Relaxed structures: P63/mmc Zr(0001) on P63/mmc Li3As(10-10)

7 cells of Zr(0001) on 2 of Li3As(10-10), with [1-540] along [1-210]; the film is strained by +4.5% and +1.5% in the plane and −2.0% along its normal. The learned potential PET-MAD placed the film on the substrate, for up to three pairs of terminations. DFT then relaxed up to 6 Å on each side of the interface, with the rest of the substrate held and the rest of the film rigid, and the same atoms of each slab alone.

The interface (As24Li72Zr35), relaxed in r2SCAN+rVV10:
131
Lattice="-8.6899 0 0 -4.3449 -7.748 0 0 0 48" pbc="T T F"
Li -8.683 -1.937 7.171
Li -4.338 -1.937 7.171
As -6.512 -1.942 8.419
As -2.167 -1.942 8.419
Li -10.86 -7.172 8.478
Li -6.515 -7.172 8.478
Li -10.865 -4.458 8.479
Li -6.52 -4.458 8.479
As -8.688 -5.814 9.495
As -4.343 -5.814 9.495
Li -8.693 -3.217 9.636
Li -4.348 -3.217 9.636
Li -8.687 -0.662 9.639
Li -4.342 -0.662 9.639
Li -10.862 -5.818 10.841
Li -6.517 -5.818 10.841
Li -6.516 -1.942 10.893
Li -2.171 -1.942 10.893
Li -8.692 -7.094 12.102
Li -4.347 -7.094 12.102
Li -8.691 -4.529 12.101
Li -4.346 -4.529 12.101
As -8.688 -1.937 12.128
As -4.343 -1.937 12.128
As -10.862 -5.811 13.345
As -6.517 -5.811 13.345
Li -6.517 -3.221 13.345
Li -2.172 -3.221 13.345
Li -6.517 -0.653 13.345
Li -2.172 -0.653 13.345
Li -8.69 -5.811 14.599
Li -4.345 -5.811 14.599
Li -8.69 -1.937 14.599
Li -4.345 -1.937 14.599
Li -10.862 -7.095 15.854
Li -6.517 -7.095 15.854
Li -10.862 -4.527 15.854
Li -6.517 -4.527 15.854
As -6.517 -1.937 15.854
As -2.172 -1.937 15.854
As -8.69 -5.811 17.108
As -4.345 -5.811 17.108
Li -8.69 -3.221 17.108
Li -4.345 -3.221 17.108
Li -8.69 -0.653 17.108
Li -4.345 -0.653 17.108
Li -10.862 -5.811 18.362
Li -6.517 -5.811 18.362
Li -6.517 -1.937 18.362
Li -2.172 -1.937 18.362
Li -8.69 -7.095 19.616
Li -4.345 -7.095 19.616
Li -8.69 -4.527 19.616
Li -4.345 -4.527 19.616
As -8.69 -1.937 19.616
As -4.345 -1.937 19.616
As -10.862 -5.811 20.871
As -6.517 -5.811 20.871
Li -6.517 -3.221 20.871
Li -2.172 -3.221 20.871
Li -6.517 -0.653 20.871
Li -2.172 -0.653 20.871
Li -8.69 -5.811 22.125
Li -4.345 -5.811 22.125
Li -8.69 -1.937 22.125
Li -4.345 -1.937 22.125
Li -10.862 -7.095 23.379
Li -6.517 -7.095 23.379
Li -10.862 -4.527 23.379
Li -6.517 -4.527 23.379
As -6.517 -1.937 23.379
As -2.172 -1.937 23.379
Li -4.39 -3.165 24.496
Li -4.374 -0.7 24.527
As -8.613 -5.829 24.682
As -4.306 -5.802 24.662
Li -8.693 -3.24 24.675
Li -8.691 -0.661 24.664
Li -2.135 -1.947 25.813
Li -6.484 -1.925 25.944
Li -10.729 -6.46 26.01
Li -6.393 -5.067 26.061
Li -3.419 -4.322 26.521
Li -7.693 -7.278 26.579
As -8.715 -1.972 27.007
As -4.258 -1.954 27.049
Li -4.557 -6.838 27.199
Li -8.924 -4.797 27.3
Li -1.881 -3.135 28.447
As -11.185 -5.663 28.523
Li -1.77 -0.775 28.502
Li -7.239 -3.224 28.618
Li -7.229 -0.64 28.556
Li -8.994 -7.716 28.678
Li -4.756 -4.042 28.665
As -6.773 -5.956 28.765
Zr -3.932 -6.615 30.808
Zr -9.41 -5.524 30.799
Zr -8.795 -2.096 31.046
Zr -3.226 -3.268 31.08
Zr -2.715 -0.025 31.101
Zr -6.521 -4.375 31.166
Zr -5.702 -1.241 31.239
Zr -10.732 -6.903 33.371
Zr -4.45 -4.819 33.399
Zr -9.987 -3.716 33.399
Zr -0.712 -0.26 33.44
Zr -7.691 -5.983 33.469
Zr -6.988 -2.56 33.581
Zr -3.774 -1.524 33.565
Zr -7.008 -7.705 35.995
Zr -3.904 -6.598 35.995
Zr -9.491 -5.491 35.995
Zr -6.387 -4.384 35.995
Zr -3.284 -3.277 35.995
Zr -8.87 -2.17 35.995
Zr -5.766 -1.063 35.995
Zr -10.686 -7.004 38.566
Zr -7.582 -5.897 38.566
Zr -4.479 -4.79 38.566
Zr -10.065 -3.683 38.566
Zr -6.962 -2.576 38.566
Zr -3.858 -1.469 38.566
Zr -0.755 -0.362 38.566
Zr -7.006 -7.717 40.948
Zr -3.902 -6.61 40.948
Zr -9.489 -5.503 40.948
Zr -6.385 -4.397 40.948
Zr -3.282 -3.29 40.948
Zr -8.868 -2.183 40.948
Zr -5.764 -1.076 40.948

The strained slab of P63/mmc Zr(0001) alone (Zr35), relaxed in r2SCAN+rVV10:
35
Lattice="-8.6899 0 0 -4.3449 -7.748 0 0 0 23.04" pbc="T T F"
Zr -3.882 -6.649 6.569
Zr -9.469 -5.537 6.568
Zr -6.364 -4.429 6.566
Zr -3.262 -3.327 6.568
Zr -8.85 -2.217 6.563
Zr -5.746 -1.105 6.565
Zr -2.641 -0.001 6.568
Zr -6.94 -2.604 8.947
Zr -3.84 -1.5 8.95
Zr -10.663 -7.034 8.953
Zr -7.561 -5.924 8.951
Zr -4.458 -4.821 8.951
Zr -10.042 -3.709 8.951
Zr -0.735 -0.398 8.952
Zr -6.981 -7.733 11.524
Zr -3.878 -6.627 11.524
Zr -9.464 -5.52 11.524
Zr -6.361 -4.413 11.524
Zr -3.257 -3.306 11.524
Zr -8.843 -2.199 11.524
Zr -5.74 -1.092 11.524
Zr -10.659 -7.032 14.095
Zr -7.556 -5.926 14.095
Zr -4.452 -4.819 14.095
Zr -10.039 -3.712 14.095
Zr -6.935 -2.605 14.095
Zr -3.832 -1.498 14.095
Zr -0.728 -0.391 14.095
Zr -6.979 -7.746 16.477
Zr -3.876 -6.639 16.477
Zr -9.462 -5.532 16.477
Zr -6.359 -4.425 16.477
Zr -3.255 -3.318 16.477
Zr -8.841 -2.212 16.477
Zr -5.738 -1.105 16.477
